Relaxed structures: amorphous Ge24As12Se64

A learned potential made each cell by melting and quenching, and set its density. DFT then relaxed only the atoms.

A cell of the glass (As10Ge19Se51), relaxed in r2SCAN-D3:
80
Lattice="13.6512 0 0 0 13.6512 0 0 0 13.6512" pbc="T T T"
Se 6.067 4.269 0.031
Ge 8.423 4.907 0.016
Se 12.23 6.747 0.178
Se 13.463 10.792 0.2
As 2.907 2.294 0.308
Se 5.573 7.984 0.635
Se 1.76 0.24 0.851
Ge 5.66 5.847 1.72
Se 10.782 1.59 1.917
Se 6.38 11.508 2.023
Ge 8.82 11.324 2.112
Se 2.356 9.398 2.24
Se 9.013 4.386 2.276
Ge 6.572 9.16 2.401
Se 3.455 5.608 2.621
Se 8.916 9.013 2.622
Se 0.151 5.504 3.204
Se 6.853 0.944 3.325
Se 7.525 5.945 3.265
Ge 9.189 1.047 3.575
Ge 3.434 7.805 3.609
Se 12.337 9.041 3.71
Se 9.765 12.372 4.043
As 11.908 6.648 4.126
Ge 0.917 9.583 4.148
Se 5.581 8.428 4.418
Ge 6.944 12.452 4.633
Se 0.892 11.87 4.723
Se 12.602 1.007 5.062
Se 2.772 1.987 5.055
Se 9.494 2.395 5.502
Se 5.429 4.601 5.603
Ge 0.946 5.319 5.556
Se 2.131 8.09 5.588
Ge 0.493 2.782 5.771
Se 4.466 12.549 5.844
As 7.233 2.113 6.35
Se 12.474 6.252 6.411
Se 8.214 6.967 6.731
As 2.979 0.67 7.014
As 0.654 11.676 7.132
Ge 13.046 0.207 7.227
Se 7.888 13.509 7.191
Se 6.586 9.97 7.349
As 3.802 4.157 7.357
Ge 6.759 5.232 7.472
Se 12.451 10.239 7.567
Ge 5.936 12.224 7.668
As 10.399 11.573 7.774
Se 0.589 2.045 8.147
Se 4.533 2.003 8.298
Se 7.944 3.367 8.323
Se 11.23 13.61 8.699
Se 9.16 7.563 8.779
Se 4.935 5.686 8.909
Se 3.127 9.314 9.144
Ge 7.855 9.505 9.3
Se 5.019 12.662 9.803
Se 1.444 5.703 9.931
Se 9.477 11.087 9.977
Ge 1.671 8.043 10.484
Se 13.112 8.871 10.589
Ge 4.57 10.499 10.676
Se 1.065 12.772 10.671
Se 6.461 9.154 11.196
As 12.709 12.002 11.802
As 2.546 5.227 11.994
As 10.711 6.436 11.956
Se 4.079 1.301 12.118
Se 9.932 3.907 12.171
Se 8.422 1.572 12.421
Ge 2.618 13.096 12.436
Se 12.26 0.582 12.563
Se 1.091 3.549 12.739
Se 2.195 7.76 12.831
Se 3.769 11.045 12.841
Ge 13.43 8.573 12.942
Se 8.678 7.16 12.96
Ge 10.074 0.489 13.556
Se 9.639 11.767 13.627

A cell of the glass (As10Ge19Se51), relaxed in r2SCAN-D3:
80
Lattice="13.6512 0 0 0 13.6512 0 0 0 13.6512" pbc="T T T"
Ge 1.117 6.379 0.085
Se 9.415 11.342 0.149
Se 1.091 8.761 0.243
Se 5.398 11.427 0.181
Se 0.989 1.707 0.609
As 9.496 4.883 0.594
Se 10.09 2.532 0.889
As 6.371 6.525 1.529
Se 7.796 8.576 1.589
Se 7.544 0.335 1.917
Ge 6.318 10.526 2.119
Se 7.956 4.98 2.459
Se 0.822 6.257 2.524
Ge 0.222 2.396 2.742
Se 12.708 4.695 2.691
Se 3.162 13.428 2.72
Se 12.459 0.587 3.251
As 7.881 12.083 3.315
Se 4.599 9.579 3.435
Se 0.973 10.216 3.712
Se 5.242 2.536 3.867
Ge 3.047 11.395 3.94
Se 1.707 2.938 4.465
As 3.414 1.183 4.71
Se 6.208 12.699 4.977
Ge 12.233 4.972 5.158
Se 5.623 6.06 5.285
Ge 11.737 1.081 5.476
Se 10.699 3.238 5.484
Se 10.934 6.895 5.585
Se 8.41 9.479 5.554
Se 9.792 13.469 5.725
Ge 5.385 3.791 5.888
Ge 1.537 9.76 5.97
Se 2.999 7.92 6.169
Ge 6.549 10.771 6.306
Se 2.865 11.739 6.315
Se 0.47 5.501 6.481
Se 13.51 0.636 6.972
Ge 4.927 8.988 7.141
Se 3.481 3.29 7.227
Ge 12.616 7.211 7.268
Se 13.203 9.548 7.282
Se 7.069 3.083 7.384
As 6.463 7.019 7.411
As 9.708 10.564 7.38
Ge 8.881 0.345 8.059
Se 7.704 11.664 8.308
Se 9.606 8.51 8.624
Ge 5.166 2.301 8.651
Se 4.873 0.007 8.863
Ge 12.314 0.719 9.024
Se 11.454 2.916 9.154
Se 5.191 6.091 9.203
Se 4.483 9.863 9.292
Se 12.229 6.417 9.476
Se 10.631 12.805 9.491
Se 1.733 7.377 9.963
As 1.287 9.729 10.145
Ge 11.206 8.379 10.391
As 4.099 7.825 10.525
Se 0.318 0.314 10.711
Se 1.589 2.281 10.664
As 9.699 2.304 10.695
Se 8.899 4.578 10.802
Se 5.096 2.982 10.873
Se 12.708 10.102 10.991
Se 7.055 9.499 11.205
Ge 4.893 0.492 11.368
Se 7.398 0.249 11.645
Se 2.386 9.952 12.371
Se 10.364 7.775 12.549
Se 11.3 2.216 12.563
Ge 1.083 3.497 12.677
As 7.658 4.079 12.816
Se 12.967 5.099 12.823
Se 6.525 6.213 12.807
Ge 8.558 9.337 12.814
Se 2.916 5.001 13.015
Ge 7.427 12.662 13.576

A cell of the glass (As10Ge20Se53), relaxed in r2SCAN-D3:
83
Lattice="13.8207 0 0 0 13.8207 0 0 0 13.8207" pbc="T T T"
As 0.873 10.668 0.175
Se 2.308 12.419 0.272
Se 6.536 5.412 0.644
Se 10.235 11.398 0.829
As 2.736 9.269 0.941
Se 6.951 1.659 1.132
Se 1.694 7.064 1.088
Se 10.392 6.408 1.17
As 7.966 7.318 1.433
Se 0.236 0.665 1.659
Ge 12.494 2.458 1.879
As 7.753 3.848 1.925
Se 6.67 9.89 2.034
Se 1.453 10.367 2.736
As 9.03 12.417 2.66
Se 10.411 2.127 2.909
Se 13.715 4.417 2.904
Se 3.79 0.82 2.957
Ge 6.044 1.461 3.294
As 10.997 13.664 3.509
Se 12.579 7.93 3.734
As 9.792 10.431 3.985
Se 6.519 3.627 4.066
Ge 6.244 9.439 4.225
Se 5.882 7.068 4.271
Se 10.051 5.199 4.418
Ge 12.332 5.708 4.519
Ge 0.791 8.818 4.538
Se 6.989 13.609 4.755
Se 0.677 1.235 5.149
Ge 3.048 1.464 5.086
Ge 0.853 3.574 5.05
Se 4.496 10.832 5.112
Se 3.164 3.862 5.25
Se 9.356 7.398 5.156
Se 2.506 7.387 5.253
Se 11.396 11.363 5.52
Se 8.08 10.086 5.674
As 10.109 13.479 5.79
Se 11.393 1.611 6.385
Ge 3.092 9.44 6.382
Se 0.882 10.364 6.361
Se 13.437 4.985 6.493
Se 5.838 6.511 6.535
Ge 6.113 0.466 6.884
Se 3.751 0.23 6.979
Ge 8.152 6.701 7.099
Se 6.729 2.685 7.286
Se 9.352 4.825 7.955
Ge 12.037 0.837 8.508
Se 4.022 9.437 8.558
Se 6.761 12.789 8.633
Se 0.421 13.807 8.58
Se 12.096 7.599 8.661
Se 8.299 8.086 9.032
Se 10.648 12.814 9.011
Se 2.211 3.631 9.109
Ge 10.083 6.556 9.392
As 2.399 8.023 9.62
Ge 6.529 2.7 9.668
Ge 0.776 1.915 9.949
Se 12.338 2.713 9.932
Ge 8.609 13.646 9.915
Se 5.769 4.891 10.194
Se 0.862 9.732 10.401
Se 8.694 2.121 10.51
Se 4.852 1.463 10.819
Ge 13.061 8.057 10.783
Ge 3.846 3.621 10.855
Se 0.22 5.98 11.424
Se 10.266 5.491 11.46
Se 3.783 7.734 11.577
Se 8.488 12.26 11.836
Se 1.624 0.971 11.946
Se 12.219 13.044 12.154
Se 11.587 9.12 12.271
Ge 2.188 6.365 12.707
Ge 10.135 7.355 12.896
Se 3.065 4.188 13.03
Se 8.021 8.381 13.089
Ge 13.438 0.963 13.194
As 10.098 13.359 13.288
Se 12.24 3.021 13.417

A cell of the glass (As10Ge20Se53), relaxed in r2SCAN-D3:
83
Lattice="13.8207 0 0 0 13.8207 0 0 0 13.8207" pbc="T T T"
Ge 0.061 12.207 0.6
Se 1.543 3.232 0.726
Ge 10.735 11.077 0.717
Ge 13.324 2.004 0.901
Se 4.66 5.903 0.95
Ge 7.413 2.004 1.019
Ge 13.817 4.896 1.417
As 5.721 8.006 1.452
Se 0.329 10.061 1.558
Se 11.921 9.252 1.658
Se 7.983 4.131 1.846
Se 11.996 3.546 2.142
Ge 7.716 12.32 2.163
Se 13.502 0.046 2.25
Se 3.683 9.056 2.273
As 4.532 11.308 2.442
Se 10.043 12.518 2.493
Se 6.652 0.531 2.76
As 5.878 4.885 2.792
Se 0.813 6.474 2.942
Se 6.766 7.041 3.406
Se 6.626 10.775 3.591
As 3.203 2.124 3.789
Se 0.949 2.662 4.346
Se 3.007 11.709 4.279
Se 10.443 6.424 4.503
Ge 1.241 4.988 4.755
Ge 3.349 0.071 5.147
Se 12.758 9.479 5.162
Se 11.117 2.577 5.308
Se 3.503 5.462 5.362
Se 6.254 2.599 5.904
Ge 3.939 3.185 5.893
Se 9.105 9.834 5.886
Ge 11.444 4.834 5.952
Ge 10.914 8.227 6.011
As 5.683 0.319 6.251
Se 9.672 13.391 6.431
Se 1.355 0.325 6.505
Se 13.685 5.438 6.596
Se 6.066 7.516 7.106
As 10.037 2.291 7.447
As 13.602 9.264 7.401
Ge 7.688 9.116 7.603
Se 10.34 4.748 8.001
Se 2.82 10.681 8.033
Se 6.777 11.467 8.044
As 3.071 2.562 8.206
Ge 1.306 12.528 8.225
Se 11.795 8.014 8.302
Ge 10.8 13.054 8.342
Se 13.013 11.458 8.443
Se 4.729 0.632 8.488
Se 2.358 6.625 8.595
Se 11.784 1.285 8.914
As 7.079 6.334 9.017
Ge 4.603 11.874 8.986
Se 4.818 3.75 9.42
Se 8.697 8.119 9.467
Se 7.952 0.57 9.869
Se 13.473 4.488 9.986
Se 10.136 11.45 9.969
Ge 3.81 5.783 10.246
Se 1.562 13.686 10.276
Ge 0.81 6.564 10.436
Ge 7.832 12.008 10.513
Se 8.771 3.816 10.732
Se 13.442 8.481 10.706
Se 5.712 7.047 10.836
Se 4.595 11.738 11.334
As 2.14 11.679 11.48
Ge 7.993 1.839 11.85
Ge 12.354 4.272 12.036
Se 2.418 5.976 12.122
Se 10.077 4.983 12.269
Se 12.579 1.889 12.476
Se 12.096 12.124 12.879
Se 5.901 2.012 13.004
Se 13 6.146 13.419
Se 8.836 9.968 13.649
Se 2.196 12.82 13.6
Se 9.359 1.274 13.712
Se 7.298 11.736 13.693

A cell of the glass (As10Ge20Se53), relaxed in r2SCAN-D3:
83
Lattice="13.8207 0 0 0 13.8207 0 0 0 13.8207" pbc="T T T"
Se 5.225 8.325 0.045
Ge 4.716 2.015 0.098
Se 8.287 13.142 0.064
Se 3.545 4.067 0.451
Ge 11.788 5.121 0.559
As 0.318 10.374 0.602
Se 0.296 5.74 0.651
Se 10.813 7.3 0.67
Se 3.479 0.089 0.776
Ge 6.355 10.291 0.834
Se 0.1 12.72 0.926
Se 10.68 0.627 1.254
Se 6.543 2.299 1.544
Ge 12.715 1.931 1.983
Se 8.351 9.775 1.978
Se 11.362 3.983 2.537
Se 1.117 9.85 2.824
Se 5.083 10.746 2.783
Se 4.646 5.819 3.374
As 6.683 9.114 3.629
Se 11.313 8.445 3.737
Se 4.062 1.935 3.87
Se 11.755 12.135 3.956
As 3.06 4.156 4.108
Ge 12.966 10.103 4.125
Se 13.214 1.963 4.855
Se 7.654 0.466 4.985
Ge 13.125 13.454 5.358
Se 7.624 10.198 5.536
Se 1.495 12.627 5.472
Ge 5.569 1.39 5.624
Se 12.994 5.621 5.717
Ge 4.859 6.367 5.668
Ge 12.046 7.787 5.866
Se 9.966 3.299 6.274
Se 4.31 8.581 6.331
Se 13.679 9.49 6.298
Se 3.368 4.672 6.444
Se 7.101 6.461 6.398
As 2.358 0.721 6.699
Se 4.492 13.438 6.809
Ge 8.288 1.741 6.918
Ge 11.964 2.225 6.878
Se 6.323 3.08 7.108
As 6.607 8.724 7.149
Se 10.205 7.884 7.319
Ge 9.64 12.414 7.462
Se 11.991 13.718 7.501
Ge 13.113 5.421 8.072
Se 1.146 6.863 8.503
Se 13.209 3.132 8.684
Se 8.691 0.453 8.84
Se 1.49 0.34 8.917
Ge 11.09 6.472 9.009
Se 10.584 10.965 9.212
As 2.639 12.094 9.162
Se 9.236 5.054 9.442
Se 5.582 7.495 10.069
Se 4.37 5.509 10.227
Se 1.023 10.678 10.313
Ge 2.117 6.161 10.553
Se 12.051 7.727 10.786
Se 4.073 12.695 10.992
Se 1.237 4.055 11.052
As 10.058 12.304 11.102
Se 11.88 0.116 11.375
As 2.874 9.613 11.421
Ge 9.376 5.262 11.781
Se 8.483 8.981 11.809
Se 5.944 1.686 11.933
Ge 10.216 7.432 12.221
Ge 6.693 7.48 12.2
Se 1.709 7.709 12.312
Se 11.075 3.81 12.514
As 2.325 13.038 12.674
Se 7.258 5.273 12.85
Se 6.506 11.875 12.92
Se 10.965 10.959 12.976
As 7.871 1.674 13.414
Ge 1.323 3.911 13.427
Se 0.06 1.985 13.462
Ge 11.842 13.065 13.569
Se 2.674 10.715 13.651

A cell of the glass (As10Ge19Se52), relaxed in r2SCAN-D3:
81
Lattice="13.7119 0 0 0 13.7119 0 0 0 13.7119" pbc="T T T"
As 10.333 5.981 0.188
As 10.085 3.49 0.399
Se 2.432 9.756 0.593
As 10.81 0.326 0.684
Se 8.413 9.48 0.731
Ge 6.097 9.765 0.937
Se 8.487 13.394 0.924
Se 13.549 1.748 1.042
As 3.415 11.892 1.286
Se 2.271 6.097 1.49
Ge 0.257 13.145 1.515
Se 5.469 7.598 1.646
Ge 13.678 6.336 1.89
Se 11.816 12.264 2.029
Ge 3.236 8.176 2.152
Se 13.161 8.604 2.434
Se 10.027 6.149 2.576
Se 5.369 11.271 2.622
Se 1.914 12.561 3.099
Ge 11.01 8.184 3.204
Se 13.056 4.751 3.549
Se 7.466 3.631 3.635
Se 2.702 2.97 3.848
Se 10.793 1.679 3.905
Se 5.295 0.592 4.247
Se 2.886 8.827 4.419
Se 10.025 9.501 4.603
Se 4.56 5.93 4.66
Se 8.366 12.169 4.712
As 1.406 4.825 4.804
Ge 9.22 3.002 5.021
As 5.15 8.244 5.069
Ge 6.466 4.835 5.443
Ge 10.134 13.631 5.421
Ge 3.996 2.055 5.601
As 8.355 6.36 5.841
Ge 6.858 13.602 5.837
Se 12.09 12.717 6.188
Se 10.056 4.743 6.38
Se 0.481 3.61 6.647
Se 8.595 1.362 6.793
Se 5.537 3.267 6.987
Se 2.657 0.856 7.139
Se 4.94 8.321 7.474
Se 0.621 7.381 7.586
Se 7.038 9.331 7.82
Se 6.07 12.58 7.827
Se 10.657 8.062 7.872
Ge 8.382 7.382 8.084
Ge 1.227 5.196 8.228
Ge 4.337 0.277 8.678
Ge 11.969 12.846 8.684
Se 11.356 1.543 8.884
Se 3.454 5.257 9.023
Se 9.703 11.736 9.042
Ge 10.879 9.786 9.501
Se 13.235 10.14 9.566
As 13.497 7.739 9.848
Se 5.115 2.137 9.926
Se 8.101 6.08 10.09
Se 0.302 4.564 10.313
Se 3.254 12.837 10.458
Se 8.153 1.031 10.781
Ge 10.476 1.259 11.028
As 2.344 5.568 11.158
Se 1.767 7.937 11.168
Se 6.704 7.483 11.32
Se 7.116 11.221 11.432
Ge 4.063 1.008 11.693
Se 10.511 8.904 11.682
Se 11.197 3.306 11.97
Ge 8.225 9.227 12.063
Se 11.375 13.107 12.199
As 0.407 1.135 12.476
Se 5.198 10.284 12.47
Se 2.5 2.29 12.876
Ge 7.593 1.206 13.072
Se 0.999 12.52 13.056
Se 12.715 5.909 13.498
Se 5.414 0.486 13.56
Se 7.742 3.533 13.604
